Relaxed structures: P-3m1 BaMg2Sb2(10-11) on P42/mnm ZnSb2O6(100)

2 cells of BaMg2Sb2(10-11) on 2 of ZnSb2O6(100), with [1-210] along [010]; the film is strained by +1.8% and −2.3% in the plane and +0.3% along its normal. The learned potential PET-MAD placed the film on the substrate, for up to three pairs of terminations. DFT then relaxed up to 6 Å on each side of the interface, with the rest of the substrate held and the rest of the film rigid, and the same atoms of each slab alone.

The interface (12 Ba, 24 Mg, 96 O, 56 Sb and 16 Zn atoms), relaxed in r2SCAN+rVV10:
204
Lattice="4.6675 0 0 0 18.598 0 0 0 53.76" pbc="T T F"
O 2.943 2.947 7.016
O 2.948 6.352 7.017
O 2.943 12.246 7.016
O 2.948 15.651 7.017
O 3.112 0 7.178
O 3.112 9.299 7.178
Zn 2.572 4.65 7.855
Zn 2.572 13.949 7.855
Sb 2.387 1.566 8.165
Sb 2.388 7.731 8.164
Sb 2.387 10.865 8.165
Sb 2.388 17.03 8.164
O 1.287 0 8.88
O 1.287 9.299 8.88
O 1.242 3.003 8.959
O 1.242 6.295 8.957
O 1.242 12.302 8.959
O 1.242 15.594 8.957
O 3.666 1.577 9.629
O 3.711 4.65 9.583
O 3.665 7.724 9.63
O 3.666 10.876 9.629
O 3.711 13.949 9.583
O 3.665 17.023 9.63
Zn 0.031 0.002 10.517
Sb 4.65 3.098 10.464
Sb 4.65 6.203 10.463
Zn 0.031 9.3 10.517
Sb 4.65 12.397 10.464
Sb 4.65 15.502 10.463
O 0.886 4.651 11.335
O 0.886 13.95 11.335
O 0.945 1.612 11.386
O 0.945 7.689 11.385
O 0.945 10.911 11.386
O 0.945 16.988 11.385
O 3.228 0.001 11.941
O 3.271 3.051 11.897
O 3.272 6.248 11.899
O 3.228 9.3 11.941
O 3.271 12.35 11.897
O 3.272 15.547 11.899
Sb 2.334 1.559 12.816
Zn 2.334 4.65 12.816
Sb 2.334 7.74 12.816
Sb 2.334 10.858 12.816
Zn 2.334 13.948 12.816
Sb 2.334 17.039 12.816
O 1.449 0 13.7
O 1.404 3.04 13.746
O 1.404 6.259 13.746
O 1.449 9.299 13.7
O 1.404 12.339 13.746
O 1.404 15.558 13.746
O 3.737 1.609 14.219
O 3.737 7.689 14.219
O 3.737 10.909 14.219
O 3.737 16.988 14.219
O 3.783 4.65 14.265
O 3.783 13.948 14.265
Zn 0 0 15.149
Sb 0 3.091 15.149
Sb 0 6.208 15.149
Zn 0 9.299 15.149
Sb 0 12.39 15.149
Sb 0 15.507 15.149
O 0.885 4.65 16.034
O 0.885 13.948 16.034
O 0.93 1.609 16.079
O 0.93 7.689 16.079
O 0.93 10.909 16.079
O 0.93 16.988 16.079
O 3.218 0 16.599
O 3.264 3.04 16.553
O 3.264 6.259 16.553
O 3.218 9.299 16.599
O 3.264 12.339 16.553
O 3.264 15.558 16.553
Sb 2.334 1.559 17.483
Zn 2.334 4.65 17.483
Sb 2.334 7.74 17.483
Sb 2.334 10.858 17.483
Zn 2.334 13.948 17.483
Sb 2.334 17.039 17.483
O 1.449 0 18.368
O 1.404 3.04 18.413
O 1.404 6.259 18.413
O 1.449 9.299 18.368
O 1.404 12.339 18.413
O 1.404 15.558 18.413
O 3.737 1.609 18.887
O 3.783 4.65 18.932
O 3.737 7.689 18.887
O 3.737 10.909 18.887
O 3.783 13.948 18.932
O 3.737 16.988 18.887
Zn 0 0 19.817
Sb 0 3.091 19.817
Sb 0 6.208 19.817
Zn 0 9.299 19.817
Sb 0 12.39 19.817
Sb 0 15.507 19.817
O 0.959 1.597 20.661
O 0.896 4.657 20.706
O 0.921 10.874 20.748
O 0.896 13.936 20.708
O 0.956 16.99 20.713
O 0.93 7.675 20.778
O 3.315 3.05 21.248
O 3.27 15.533 21.236
O 3.303 6.251 21.345
O 3.217 9.241 21.344
O 3.282 12.349 21.264
O 3.298 18.555 21.297
Sb 2.35 1.526 22.02
Sb 2.328 10.868 22.13
Zn 2.301 4.681 22.203
Sb 2.288 7.686 22.224
Sb 2.317 16.988 22.159
Zn 2.309 13.971 22.297
O 1.398 0.043 22.877
O 1.359 3.005 22.901
O 1.459 9.273 23.103
O 1.321 12.287 23.08
O 1.281 15.605 23.053
O 1.256 6.285 23.207
O 3.565 1.612 23.591
O 3.654 4.577 23.737
O 3.55 10.886 23.65
O 3.804 14.1 23.732
O 3.571 16.958 23.68
O 3.518 7.805 23.936
Zn 4.546 18.583 24.098
Sb 0.067 3.05 24.299
Zn 4.637 9.439 24.252
Sb 0.014 12.544 24.581
Sb 0.153 15.617 24.726
Sb 4.621 6.15 24.844
O 1.323 14.029 25.218
O 0.941 17.333 25.232
O 0.943 4.441 25.379
Mg 2.357 8.875 25.388
O 0.664 1.707 25.499
O 1.08 7.487 25.724
O 1.076 10.334 25.713
Mg 0.884 0.031 26.606
Sb 4.411 9.979 27.306
Ba 2.146 12.67 27.309
Sb 3.288 5.863 27.589
Ba 0.91 3.24 27.746
Sb 4.486 15.304 27.748
Mg 0.892 7.42 27.764
Sb 3.172 0.669 27.878
Mg 2.288 16.73 28.731
Mg 0.341 10.351 30.249
Mg 2.754 1.179 30.519
Sb 2.652 11.836 30.981
Sb 0.417 2.63 31.193
Ba 2.729 5.254 31.319
Ba 0.289 14.449 31.256
Sb 0.343 7.803 31.563
Sb 2.677 17.102 31.563
Mg 2.675 9.259 32.407
Mg 0.341 18.558 32.407
Mg 0.344 2.991 33.935
Mg 2.678 12.29 33.935
Sb 2.677 4.446 34.776
Sb 0.344 13.745 34.776
Ba 0.343 7.075 35.018
Ba 2.676 16.374 35.018
Sb 0.343 0.409 35.263
Sb 2.677 9.708 35.263
Mg 2.675 1.865 36.108
Mg 0.341 11.164 36.108
Mg 2.678 4.896 37.635
Mg 0.344 14.195 37.635
Sb 0.344 6.351 38.476
Sb 2.677 15.649 38.476
Ba 2.676 8.98 38.718
Ba 0.343 18.279 38.718
Sb 2.677 2.313 38.963
Sb 0.343 11.613 38.963
Mg 0.341 3.77 39.807
Mg 2.675 13.069 39.807
Mg 0.344 6.801 41.334
Mg 2.678 16.1 41.334
Sb 2.677 8.255 42.176
Sb 0.344 17.554 42.176
Ba 2.676 1.586 42.418
Ba 0.343 10.885 42.418
Sb 0.344 4.22 42.685
Sb 2.678 13.519 42.685
Mg 2.679 5.694 43.508
Mg 0.345 14.993 43.508
Mg 2.683 8.838 44.977
Mg 0.349 18.137 44.977
Sb 2.683 0.926 45.908
Sb 0.349 10.225 45.908
Ba 0.349 3.505 46.132
Ba 2.683 12.804 46.132
Sb 2.685 6.15 46.367
Sb 0.351 15.449 46.367
Mg 0.349 7.593 46.755
Mg 2.683 16.892 46.755

The strained slab of P-3m1 BaMg2Sb2(10-11) alone (12 Ba, 24 Mg and 24 Sb atoms), relaxed in r2SCAN+rVV10:
60
Lattice="4.6675 0 0 0 18.598 0 0 0 33.6" pbc="T T F"
Mg 2.682 8.435 6.93
Mg 0.349 17.734 6.93
Sb 2.683 0.582 7.284
Sb 0.349 9.881 7.284
Ba 0.349 3.202 7.553
Ba 2.683 12.501 7.554
Sb 2.683 5.785 7.752
Sb 0.349 15.084 7.752
Mg 0.349 7.176 8.687
Mg 2.683 16.475 8.687
Mg 2.682 1.034 10.154
Mg 0.349 10.332 10.154
Sb 0.349 2.497 10.989
Sb 2.683 11.796 10.989
Ba 2.683 5.134 11.251
Ba 0.348 14.433 11.251
Sb 0.349 7.761 11.494
Sb 2.682 17.06 11.494
Mg 2.681 9.218 12.339
Mg 0.347 18.517 12.339
Mg 0.349 2.95 13.866
Mg 2.683 12.249 13.866
Sb 2.683 4.404 14.707
Sb 0.349 13.703 14.707
Ba 0.348 7.034 14.949
Ba 2.682 16.333 14.949
Sb 0.349 0.367 15.194
Sb 2.682 9.666 15.194
Mg 2.681 1.824 16.039
Mg 0.347 11.123 16.039
Mg 2.683 4.855 17.566
Mg 0.349 14.154 17.566
Sb 0.349 6.309 18.407
Sb 2.683 15.608 18.407
Ba 2.682 8.938 18.649
Ba 0.348 18.237 18.649
Sb 2.682 2.272 18.894
Sb 0.349 11.571 18.894
Mg 0.347 3.728 19.738
Mg 2.681 13.027 19.738
Mg 0.349 6.759 21.265
Mg 2.683 16.058 21.265
Sb 2.683 8.214 22.107
Sb 0.349 17.513 22.107
Ba 2.682 1.544 22.349
Ba 0.348 10.843 22.349
Sb 0.349 4.179 22.616
Sb 2.683 13.478 22.616
Mg 2.684 5.653 23.439
Mg 0.351 14.952 23.439
Mg 2.689 8.797 24.908
Mg 0.355 18.096 24.908
Sb 2.688 0.885 25.839
Sb 0.354 10.184 25.839
Ba 0.355 3.463 26.063
Ba 2.689 12.762 26.063
Sb 2.69 6.109 26.298
Sb 0.357 15.408 26.298
Mg 0.355 7.551 26.686
Mg 2.689 16.85 26.686
